Relaxed structures: P63/mmc PtSb(10-11) on Fm-3m TiN(100)

1 cell of PtSb(10-11) on 3 of TiN(100), with [1-210] along [001]; the film is strained by +1.8% and −3.7% in the plane and +2.2% along its normal. The learned potential PET-MAD placed the film on the substrate, for up to three pairs of terminations. DFT then relaxed up to 6 Å on each side of the interface, with the rest of the substrate held and the rest of the film rigid, and the same atoms of each slab alone.

The interface (18 N, 8 Pt, 8 Sb and 18 Ti atoms), relaxed in r2SCAN+rVV10:
52
Lattice="2.9929 2.9929 0 -5.9858 2.9929 0 0 0 38.4" pbc="T T F"
N -5.984 2.993 7.572
N -2.991 2.993 7.572
N 0.001 2.992 7.572
Ti -1.496 1.494 7.755
Ti -4.489 4.487 7.755
Ti -1.496 4.487 7.755
N -1.497 1.495 9.735
N -4.49 4.488 9.735
N -1.497 4.488 9.735
Ti -2.995 2.991 9.756
Ti -0.002 2.991 9.756
Ti 2.991 2.991 9.756
Ti -1.499 1.496 11.836
Ti 1.494 1.496 11.836
Ti -1.499 4.489 11.836
N -2.993 2.992 11.865
N 0 2.992 11.865
N 2.992 2.992 11.865
N 1.49 1.502 13.943
N -1.497 4.488 13.943
N -1.499 1.498 13.952
Ti -3.004 3.002 13.981
Ti -0.004 2.995 13.977
Ti -2.989 5.98 13.979
Ti -1.501 1.5 16.047
N -0.004 0.003 16.136
Ti 1.494 1.498 16.071
N -3.002 3.002 16.115
N -0.007 2.998 16.118
Ti -1.507 4.5 16.067
N -1.495 1.495 18.073
N 1.483 1.51 18.182
Ti -3.021 3.021 18.184
Ti -0.007 3 18.172
N -1.504 4.497 18.171
Ti -2.972 5.965 18.225
Pt -1.555 1.562 20.122
Sb -3.234 3.223 21.286
Pt -2.904 5.882 21.456
Sb 0.333 2.66 21.658
Pt -1.326 4.326 23.063
Sb -2.995 5.96 24.344
Pt 0.302 2.67 24.457
Sb -2.436 2.433 24.793
Pt -4.157 4.12 26.084
Sb 0.176 2.777 27.428
Pt -2.554 2.518 27.643
Sb -2.275 5.232 27.81
Pt -0.953 0.904 29.169
Pt -2.233 5.171 30.449
Sb -2.624 2.571 30.474
Sb 1.032 1.912 30.884

The strained slab of P63/mmc PtSb(10-11) alone (8 Pt and 8 Sb atoms), relaxed in r2SCAN+rVV10:
16
Lattice="2.9929 2.9929 0 -5.9858 2.9929 0 0 0 24" pbc="T T F"
Pt -1.801 1.532 6.738
Sb -3.561 3.183 7.454
Sb 0.142 2.568 8.018
Pt -3.16 5.731 8.001
Pt -1.28 4.412 9.461
Sb 2.969 2.981 10.721
Pt 0.271 2.686 10.866
Sb -2.433 2.459 11.126
Pt -4.132 4.133 12.438
Sb 0.2 2.791 13.781
Pt -2.529 2.531 13.996
Sb -2.251 5.245 14.163
Pt -0.928 0.917 15.522
Sb -2.599 2.584 16.827
Pt -2.208 5.185 16.802
Sb 1.056 1.925 17.237

The interface (18 N, 8 Pt, 8 Sb and 18 Ti atoms), relaxed in r2SCAN+rVV10:
52
Lattice="2.9929 2.9929 0 -5.9858 2.9929 0 0 0 38.4" pbc="T T F"
N -5.984 2.993 7.356
N -2.991 2.993 7.356
N 0.001 2.992 7.356
Ti -1.496 1.494 7.539
Ti -4.489 4.487 7.539
Ti -1.496 4.487 7.539
N -1.497 1.495 9.52
Ti -2.995 2.991 9.54
Ti -0.002 2.991 9.54
Ti 2.991 2.991 9.54
N -4.49 4.488 9.52
N -1.497 4.488 9.52
Ti -1.499 1.496 11.62
Ti 1.494 1.496 11.62
N -2.993 2.992 11.649
N 0 2.992 11.649
N 2.992 2.992 11.649
Ti -1.499 4.489 11.62
N -1.501 1.5 13.728
N 1.493 1.498 13.727
N -1.501 4.491 13.731
Ti -0.002 0.001 13.775
Ti -2.998 2.996 13.772
Ti -0.005 2.996 13.776
N -0.007 0.005 15.887
Ti -1.512 1.51 15.862
N -2.999 2.997 15.928
N -0.005 2.996 15.876
Ti -4.488 4.486 15.857
Ti -1.502 4.493 15.871
Ti -0.01 0.007 17.935
Ti -0.001 2.992 17.934
N -1.508 4.5 17.945
N -1.497 1.495 17.957
N 1.488 1.504 17.954
Ti -3.008 3.007 18.05
Sb -0.288 3.283 20.721
Sb -2.649 5.641 20.844
Pt -3.007 3.003 20.96
Pt -1.264 1.276 22.328
Sb -2.926 2.915 23.702
Pt -2.641 5.616 23.759
Sb 0.631 2.359 24.066
Pt -1.073 4.061 25.369
Sb -2.744 5.74 26.68
Pt 0.526 2.471 26.906
Sb -2.199 2.203 27.113
Pt -3.862 3.86 28.438
Sb 0.466 2.54 29.744
Pt -2.246 2.264 29.887
Sb -1.859 4.869 30.324
Pt -0.559 0.564 31.092

The strained slab of P63/mmc PtSb(10-11) alone (8 Pt and 8 Sb atoms), relaxed in r2SCAN+rVV10:
16
Lattice="2.9929 2.9929 0 -5.9858 2.9929 0 0 0 24" pbc="T T F"
Sb -0.342 3.324 6.762
Sb -2.657 5.629 7.101
Pt -3.046 3.022 7.258
Pt -1.292 1.31 8.465
Sb -2.938 2.922 9.889
Pt -2.658 5.63 9.927
Sb 0.601 2.389 10.164
Pt -1.079 4.065 11.554
Sb -2.752 5.747 12.841
Pt 0.519 2.477 13.067
Sb -2.206 2.209 13.274
Pt -3.87 3.866 14.599
Sb 0.458 2.546 15.906
Pt -2.253 2.27 16.049
Sb -1.866 4.875 16.486
Pt -0.567 0.57 17.254
